Relaxed structures from a DFT study of the reaction OMe* + H* → MeOH (ligand's removal by adsorbed hydrogen; following MeOH → OMe* + H*) on bare Mo(110)

They can include metastable forms and reference structures, such as a clean host or a free molecule. Learned potentials proposed many of the starting structures, and made any amorphous part.

A slab (CH4Mo64O), relaxed in r2SCAN+rVV10 with the first 32 atoms held:
70
Lattice="10.8912 0 0 -3.6304 10.2683 0 0 0 22.5" pbc="T T F"
Mo 0.908 1.284 6
Mo 3.63 1.284 6
Mo 6.353 1.284 6
Mo 9.076 1.284 6
Mo 0 3.851 6
Mo 2.723 3.851 6
Mo 5.446 3.851 6
Mo 8.168 3.851 6
Mo -0.908 6.418 6
Mo 1.815 6.418 6
Mo 4.538 6.418 6
Mo 7.261 6.418 6
Mo -1.815 8.985 6
Mo 0.908 8.985 6
Mo 3.63 8.985 6
Mo 6.353 8.985 6
Mo 0 0 8.223
Mo 2.723 0 8.223
Mo 5.446 0 8.223
Mo 8.168 0 8.223
Mo -0.908 2.567 8.223
Mo 1.815 2.567 8.223
Mo 4.538 2.567 8.223
Mo 7.261 2.567 8.223
Mo -1.815 5.134 8.223
Mo 0.908 5.134 8.223
Mo 3.63 5.134 8.223
Mo 6.353 5.134 8.223
Mo -2.723 7.701 8.223
Mo 0 7.701 8.223
Mo 2.723 7.701 8.223
Mo 5.446 7.701 8.223
Mo 9.08 1.286 10.447
Mo -0.006 3.857 10.437
Mo 5.463 3.853 10.444
Mo 1.808 6.417 10.446
Mo -1.813 8.969 10.441
Mo 3.632 8.983 10.444
Mo 0.916 1.278 10.466
Mo 3.63 1.278 10.468
Mo 6.357 1.286 10.455
Mo 2.728 3.847 10.469
Mo 8.172 3.852 10.45
Mo -0.909 6.418 10.453
Mo 4.535 6.416 10.457
Mo 7.265 6.418 10.454
Mo 0.904 8.982 10.454
Mo 6.356 8.983 10.457
Mo 2.773 0.002 12.634
Mo 7.254 2.539 12.583
Mo -0.89 2.555 12.59
Mo 1.735 2.623 12.61
Mo 0.922 5.125 12.589
Mo 6.361 5.103 12.605
Mo 9.076 5.123 12.581
Mo 3.611 5.16 12.59
Mo -2.716 7.7 12.584
Mo -0.009 7.742 12.588
Mo 2.726 7.694 12.594
Mo 5.447 7.695 12.581
Mo 1.906 10.213 12.584
Mo 4.555 10.261 12.597
Mo 7.258 10.26 12.576
Mo 4.581 2.525 12.662
H 4.884 4.23 13.71
O 3.029 1.697 14.01
C 2.98 1.755 15.445
H 3.8 1.156 15.845
H 2.021 1.354 15.78
H 3.084 2.795 15.758

A slab (CH4Mo64O), relaxed in r2SCAN+rVV10 with the first 32 atoms held:
70
Lattice="10.8912 0 0 -3.6304 10.2683 0 0 0 22.5" pbc="T T F"
Mo 0.908 1.284 6
Mo 3.63 1.284 6
Mo 6.353 1.284 6
Mo 9.076 1.284 6
Mo 0 3.851 6
Mo 2.723 3.851 6
Mo 5.446 3.851 6
Mo 8.168 3.851 6
Mo -0.908 6.418 6
Mo 1.815 6.418 6
Mo 4.538 6.418 6
Mo 7.261 6.418 6
Mo -1.815 8.985 6
Mo 0.908 8.985 6
Mo 3.63 8.985 6
Mo 6.353 8.985 6
Mo 0 0 8.223
Mo 2.723 0 8.223
Mo 5.446 0 8.223
Mo 8.168 0 8.223
Mo -0.908 2.567 8.223
Mo 1.815 2.567 8.223
Mo 4.538 2.567 8.223
Mo 7.261 2.567 8.223
Mo -1.815 5.134 8.223
Mo 0.908 5.134 8.223
Mo 3.63 5.134 8.223
Mo 6.353 5.134 8.223
Mo -2.723 7.701 8.223
Mo 0 7.701 8.223
Mo 2.723 7.701 8.223
Mo 5.446 7.701 8.223
Mo 0.892 1.282 10.442
Mo 6.359 1.276 10.444
Mo -0.91 6.42 10.447
Mo 4.538 6.434 10.437
Mo -1.823 8.986 10.449
Mo 3.634 8.983 10.448
Mo 3.624 1.291 10.471
Mo 9.076 1.281 10.453
Mo -0.004 3.849 10.454
Mo 8.165 3.847 10.45
Mo 2.724 3.852 10.469
Mo 5.437 3.861 10.458
Mo 1.821 6.421 10.454
Mo 7.26 6.418 10.455
Mo 0.913 8.986 10.452
Mo 6.353 8.985 10.455
Mo 0.008 0.016 12.592
Mo 2.704 0.001 12.594
Mo 8.163 0.003 12.581
Mo 4.603 2.535 12.64
Mo -0.877 2.574 12.594
Mo 1.76 2.623 12.631
Mo 7.244 2.572 12.584
Mo 3.595 5.131 12.637
Mo 6.354 5.131 12.575
Mo 9.062 5.134 12.595
Mo 0.817 5.201 12.587
Mo 0.004 7.704 12.587
Mo 2.727 7.666 12.588
Mo 5.435 7.686 12.584
Mo 8.155 7.718 12.581
Mo 1.825 10.261 12.599
H 4.169 0.85 13.723
O 3.272 3.452 14.019
C 3.308 3.427 15.457
H 3.208 2.393 15.792
H 4.261 3.841 15.792
H 2.48 4.028 15.834

A slab (CH4Mo64O), relaxed in r2SCAN+rVV10 with the first 32 atoms held:
70
Lattice="10.8912 0 0 -3.6304 10.2683 0 0 0 22.5" pbc="T T F"
Mo 0.908 1.284 6
Mo 3.63 1.284 6
Mo 6.353 1.284 6
Mo 9.076 1.284 6
Mo 0 3.851 6
Mo 2.723 3.851 6
Mo 5.446 3.851 6
Mo 8.168 3.851 6
Mo -0.908 6.418 6
Mo 1.815 6.418 6
Mo 4.538 6.418 6
Mo 7.261 6.418 6
Mo -1.815 8.985 6
Mo 0.908 8.985 6
Mo 3.63 8.985 6
Mo 6.353 8.985 6
Mo 0 0 8.223
Mo 2.723 0 8.223
Mo 5.446 0 8.223
Mo 8.168 0 8.223
Mo -0.908 2.567 8.223
Mo 1.815 2.567 8.223
Mo 4.538 2.567 8.223
Mo 7.261 2.567 8.223
Mo -1.815 5.134 8.223
Mo 0.908 5.134 8.223
Mo 3.63 5.134 8.223
Mo 6.353 5.134 8.223
Mo -2.723 7.701 8.223
Mo 0 7.701 8.223
Mo 2.723 7.701 8.223
Mo 5.446 7.701 8.223
Mo 3.632 1.272 10.442
Mo 9.08 1.281 10.444
Mo 1.809 6.423 10.437
Mo 7.278 6.422 10.438
Mo 0.906 8.976 10.448
Mo 3.629 8.979 10.446
Mo 0.91 1.285 10.452
Mo 6.348 1.279 10.459
Mo 2.729 3.848 10.462
Mo 0.001 3.854 10.451
Mo 5.441 3.853 10.473
Mo 8.173 3.855 10.458
Mo -0.908 6.419 10.455
Mo 4.543 6.411 10.464
Mo -1.814 8.986 10.455
Mo 6.357 8.981 10.452
Mo 2.728 0.023 12.582
Mo 5.459 0.022 12.603
Mo 7.36 2.489 12.598
Mo -0.9 2.561 12.6
Mo 1.811 2.563 12.581
Mo 0.923 5.126 12.585
Mo 6.372 5.113 12.636
Mo 9.032 5.123 12.589
Mo 3.553 5.186 12.615
Mo 0.011 7.707 12.575
Mo 2.742 7.699 12.588
Mo 5.453 7.705 12.578
Mo 8.17 7.684 12.588
Mo 4.569 10.241 12.588
Mo -3.611 10.258 12.588
Mo 4.547 2.571 12.663
H 5.845 1.647 13.728
O 4.86 4.299 14.007
C 4.831 4.317 15.445
H 5.661 3.712 15.813
H 3.881 3.9 15.781
H 4.933 5.349 15.783

A slab (CH4Mo64O), relaxed in r2SCAN+rVV10 with the first 32 atoms held:
70
Lattice="10.8912 0 0 -3.6304 10.2683 0 0 0 22.5" pbc="T T F"
Mo 0.908 1.284 6
Mo 3.63 1.284 6
Mo 6.353 1.284 6
Mo 9.076 1.284 6
Mo 0 3.851 6
Mo 2.723 3.851 6
Mo 5.446 3.851 6
Mo 8.168 3.851 6
Mo -0.908 6.418 6
Mo 1.815 6.418 6
Mo 4.538 6.418 6
Mo 7.261 6.418 6
Mo -1.815 8.985 6
Mo 0.908 8.985 6
Mo 3.63 8.985 6
Mo 6.353 8.985 6
Mo 0 0 8.223
Mo 2.723 0 8.223
Mo 5.446 0 8.223
Mo 8.168 0 8.223
Mo -0.908 2.567 8.223
Mo 1.815 2.567 8.223
Mo 4.538 2.567 8.223
Mo 7.261 2.567 8.223
Mo -1.815 5.134 8.223
Mo 0.908 5.134 8.223
Mo 3.63 5.134 8.223
Mo 6.353 5.134 8.223
Mo -2.723 7.701 8.223
Mo 0 7.701 8.223
Mo 2.723 7.701 8.223
Mo 5.446 7.701 8.223
Mo 3.613 1.281 10.444
Mo 9.082 1.278 10.437
Mo -0.004 3.848 10.447
Mo 1.814 6.42 10.444
Mo 7.258 6.433 10.44
Mo 3.637 8.985 10.446
Mo 0.903 1.282 10.45
Mo 6.348 1.288 10.469
Mo 2.719 3.849 10.454
Mo 5.445 3.855 10.468
Mo 8.16 3.856 10.466
Mo -0.911 6.42 10.456
Mo 4.542 6.42 10.454
Mo -1.82 8.985 10.454
Mo 0.91 8.987 10.456
Mo 6.355 8.985 10.453
Mo 0 0.009 12.581
Mo 2.715 0.031 12.606
Mo 8.154 0.01 12.59
Mo 7.34 2.511 12.609
Mo 1.821 2.595 12.583
Mo 9.965 2.578 12.59
Mo -1.813 5.144 12.575
Mo 0.891 5.141 12.597
Mo 6.303 5.132 12.635
Mo 3.539 5.189 12.585
Mo -0.001 7.708 12.58
Mo 2.72 7.71 12.594
Mo 5.456 7.659 12.587
Mo 8.16 7.702 12.584
Mo 1.835 10.242 12.59
Mo 4.494 2.61 12.661
H 4.194 0.905 13.711
O 6.047 3.437 14.01
C 6.096 3.38 15.445
H 5.99 2.339 15.757
H 7.056 3.779 15.779
H 5.277 3.98 15.845
